Relaxed point defects in Hg2Cd2ZnSe5 (I-4m2)

Each is one defect in a periodic cell, named by the atoms that it adds and removes. Nearby atoms may have rearranged, and its site needn't be the most stable one. Unless it was free, the lattice is the bulk crystal's, which may come from another functional.

One Zn vacancy (Cd10Hg10Se25Zn4), relaxed in r2SCAN+rVV10:
49
Lattice="8.4785 4.2392 0 4.2392 -8.4785 0 2.1196 2.1196 -15.2136" pbc="T T T"
Zn 10.653 -1.914 -15.087
Zn 10.627 2.212 -15.112
Se 5.927 -4.579 -14.443
Se 10.672 -4.215 -14.018
Se 6.321 -0.078 -13.993
Se 10.602 4.34 -14.04
Se 10.46 0.126 -13.796
Cd 4.152 -0.077 -12.483
Cd 12.696 -0.004 -12.415
Cd 8.608 4.149 -12.448
Cd 8.309 -0.001 -12.3
Cd 8.916 -4.336 -12.152
Se 12.703 -2.159 -10.879
Se 8.363 -2.178 -10.805
Se 4.267 -2.149 -10.823
Se 4.209 2.001 -10.796
Se 8.414 2.126 -10.755
Hg 10.578 -2.073 -9.315
Hg 10.6 2.096 -9.251
Hg 6.274 -6.342 -9.226
Hg 6.267 -2.171 -9.096
Hg 6.305 2.082 -9.139
Se 10.591 -4.191 -7.665
Se 6.335 -4.297 -7.552
Se 2.133 -0.009 -7.644
Se 6.391 -0.025 -7.55
Se 10.624 -0.02 -7.629
Hg 8.513 -4.164 -6.052
Hg 8.459 4.372 -6.083
Hg 4.214 0.034 -6.008
Hg 8.552 -0.017 -5.978
Hg 4.195 -4.286 -5.939
Se 8.589 2.205 -4.497
Se 4.285 -2.103 -4.431
Se 8.503 -2.134 -4.358
Se 4.25 2.194 -4.416
Se 4.293 -6.372 -4.33
Cd 6.458 1.729 -3.145
Cd 6.356 -2.181 -2.798
Cd 10.617 -2.087 -2.784
Cd 2.191 -1.899 -2.836
Cd 6.446 -6.415 -2.726
Se 10.492 0.131 -1.404
Se 6.392 -0.01 -1.258
Se 6.391 -4.251 -1.189
Se 2.062 0.032 -1.161
Se 10.927 -3.807 -0.757
Zn 4.075 -4.309 -0.114
Zn 4.197 -0.041 -0.119

One Zn vacancy (Cd10Hg10Se25Zn4, charge +2), relaxed in r2SCAN+rVV10:
49
Lattice="8.4785 4.2392 0 4.2392 -8.4785 0 2.1196 2.1196 -15.2136" pbc="T T T"
Zn 10.446 -2.068 -15.166
Zn 6.535 2.225 -15.21
Se 10.574 -4.182 -13.918
Se 10.623 0.016 -13.928
Se 6.375 0.153 -13.895
Se 10.576 4.101 -13.882
Cd 8.501 0.037 -12.362
Cd 4.266 0.071 -12.357
Cd 8.416 4.278 -12.306
Cd 8.894 -4.258 -11.97
Cd 12.311 -0.005 -11.984
Se 4.312 -2.037 -10.799
Se 8.43 -2.045 -10.775
Se 8.49 2.139 -10.806
Se 12.768 -2.158 -10.704
Se 4.175 2.07 -10.704
Hg 6.389 2.087 -9.174
Hg 10.627 2.135 -9.22
Hg 6.37 -2.124 -9.073
Hg 10.56 -2.109 -9.146
Hg 6.351 -6.331 -8.989
Se 10.582 -4.251 -7.634
Se 2.121 -0.048 -7.591
Se 6.376 0.019 -7.574
Se 10.593 0.031 -7.628
Se 6.353 -4.205 -7.524
Hg 8.456 4.216 -6.057
Hg 4.178 -4.251 -5.995
Hg 8.521 -4.235 -5.989
Hg 4.24 -0.026 -6.02
Hg 8.503 0.031 -5.997
Se 4.198 2.102 -4.467
Se 4.224 -6.395 -4.449
Se 4.271 -2.137 -4.438
Se 8.513 -2.102 -4.438
Se 8.48 2.146 -4.417
Cd 6.322 2.075 -2.952
Cd 6.329 -6.359 -2.927
Cd 10.622 -2.153 -2.891
Cd 2.136 -2.106 -2.926
Cd 6.398 -2.136 -2.917
Se 10.299 -4.293 -1.366
Se 2.391 0.01 -1.352
Se 6.284 -4.264 -1.295
Se 6.438 -0.009 -1.337
Se 10.6 -0.017 -1.32
Se 8.461 3.781 -0.35
Zn 4.197 -3.67 -0.334
Zn 8.5 -0.045 -0.052

One Zn vacancy (Cd10Hg10Se25Zn4, charge +1, atomic moments summing to 0.6 μB), loosely relaxed in r2SCAN+rVV10:
49
Lattice="8.4785 4.2392 0 4.2392 -8.4785 0 2.1196 2.1196 -15.2136" pbc="T T T"
Zn 6.618 2.242 -15.207
Zn 10.63 2.128 -15.145
Se 10.506 -4.193 -13.92
Se 10.55 -0.011 -13.919
Se 6.296 0.187 -13.889
Se 10.484 4.151 -13.87
Cd 4.112 -0.006 -12.405
Cd 8.429 0.02 -12.363
Cd 8.389 4.202 -12.333
Cd 8.827 -4.334 -11.99
Cd 12.23 -0.035 -11.978
Se 4.315 -2.082 -10.783
Se 8.399 -2.095 -10.795
Se 8.435 2.096 -10.76
Se 12.721 -2.201 -10.718
Se 4.183 1.991 -10.702
Hg 10.535 -2.103 -9.156
Hg 10.613 2.167 -9.237
Hg 6.332 -6.339 -9.059
Hg 6.368 -2.162 -9.063
Hg 6.359 2.035 -9.118
Se 10.59 -4.252 -7.646
Se 2.126 -0.031 -7.577
Se 10.54 0.04 -7.642
Se 6.364 -4.255 -7.52
Se 6.331 -0.035 -7.534
Hg 4.155 -4.291 -6.054
Hg 8.548 -4.204 -5.992
Hg 8.472 0.036 -5.972
Hg 8.465 4.208 -6.045
Hg 4.206 -0.016 -5.931
Se 4.246 -2.2 -4.462
Se 4.292 2.154 -4.453
Se 4.137 -6.393 -4.444
Se 8.51 -2.095 -4.42
Se 8.403 2.151 -4.401
Cd 6.313 -6.204 -3.063
Cd 2.071 -2.182 -2.944
Cd 6.369 -2.103 -2.924
Cd 10.572 -2.251 -2.782
Cd 6.328 2.227 -2.757
Se 2.765 0.085 -1.702
Se 6.244 -4.24 -1.305
Se 6.511 -0.006 -1.334
Se 10.575 -0.025 -1.29
Se 10.437 -4.235 -1.138
Se 0.687 -0.241 -0.488
Zn 4.166 -3.626 -0.342
Zn 8.342 -4.209 -0.03
